Relaxed structures: Im-3m Mo(110) on F-43m CuI(110)

4 cells of Mo(110) on 1 of CuI(110), with [1-10] along [1-10]; the film is strained by −5.0% and −5.0% in the plane and +3.5% along its normal. The learned potential PET-MAD placed the film on the substrate, for up to three pairs of terminations. DFT then relaxed up to 6 Å on each side of the interface, with the rest of the substrate held and the rest of the film rigid, and the same atoms of each slab alone.

The interface (Cu9I9Mo24), relaxed in r2SCAN+rVV10:
42
Lattice="4.2321 0 0 0 5.9851 0 0 0 44.8" pbc="T T F"
I 2.1 1.431 7.048
Cu 4.214 0.667 8.239
Cu 2.138 2.717 9.23
I 0.013 4.346 9.362
Cu 0.006 5.941 11.363
I 2.12 1.448 11.485
Cu 2.116 2.993 13.559
I 0 4.489 13.559
Cu 0 0 15.675
I 2.116 1.496 15.675
Cu 2.116 2.993 17.792
I 0 4.489 17.792
Cu 0.069 0.054 19.858
I 2.179 1.523 19.905
I 0.07 4.515 21.967
Cu 2.18 3.08 22.058
I 2.418 1.25 23.88
Cu 1.425 4.305 24.267
Mo 1.706 2.743 26.301
Mo 3.842 1.27 26.362
Mo 3.822 4.26 26.355
Mo 1.7 5.776 26.371
Mo 3.824 2.777 28.613
Mo 1.698 4.274 28.634
Mo 3.825 5.764 28.641
Mo 1.709 1.28 28.653
Mo 3.817 1.278 30.963
Mo 1.703 2.773 30.952
Mo 3.817 4.27 30.958
Mo 1.703 5.764 30.958
Mo 1.702 1.276 33.258
Mo 3.818 2.773 33.258
Mo 1.702 4.269 33.258
Mo 3.818 5.765 33.258
Mo 3.818 1.273 35.558
Mo 1.702 2.769 35.558
Mo 3.818 4.266 35.558
Mo 1.702 5.762 35.558
Mo 1.702 1.273 37.813
Mo 3.818 2.769 37.813
Mo 1.702 4.265 37.813
Mo 3.818 5.761 37.813

The strained slab of Im-3m Mo(110) alone (Mo24), relaxed in r2SCAN+rVV10:
24
Lattice="4.2321 0 0 0 5.9851 0 0 0 25.6" pbc="T T F"
Mo 3.861 1.305 7.048
Mo 1.746 2.802 7.048
Mo 3.861 4.298 7.048
Mo 1.746 5.794 7.048
Mo 1.745 1.309 9.322
Mo 3.861 2.805 9.322
Mo 1.745 4.301 9.321
Mo 3.861 5.798 9.321
Mo 3.861 1.309 11.651
Mo 1.745 2.805 11.651
Mo 3.861 4.301 11.651
Mo 1.745 5.798 11.651
Mo 1.745 1.31 13.945
Mo 3.861 2.807 13.945
Mo 1.745 4.303 13.945
Mo 3.861 5.799 13.945
Mo 3.861 1.307 16.245
Mo 1.745 2.803 16.245
Mo 3.861 4.3 16.245
Mo 1.745 5.796 16.245
Mo 1.745 1.307 18.5
Mo 3.861 2.803 18.5
Mo 1.745 4.299 18.5
Mo 3.861 5.796 18.5
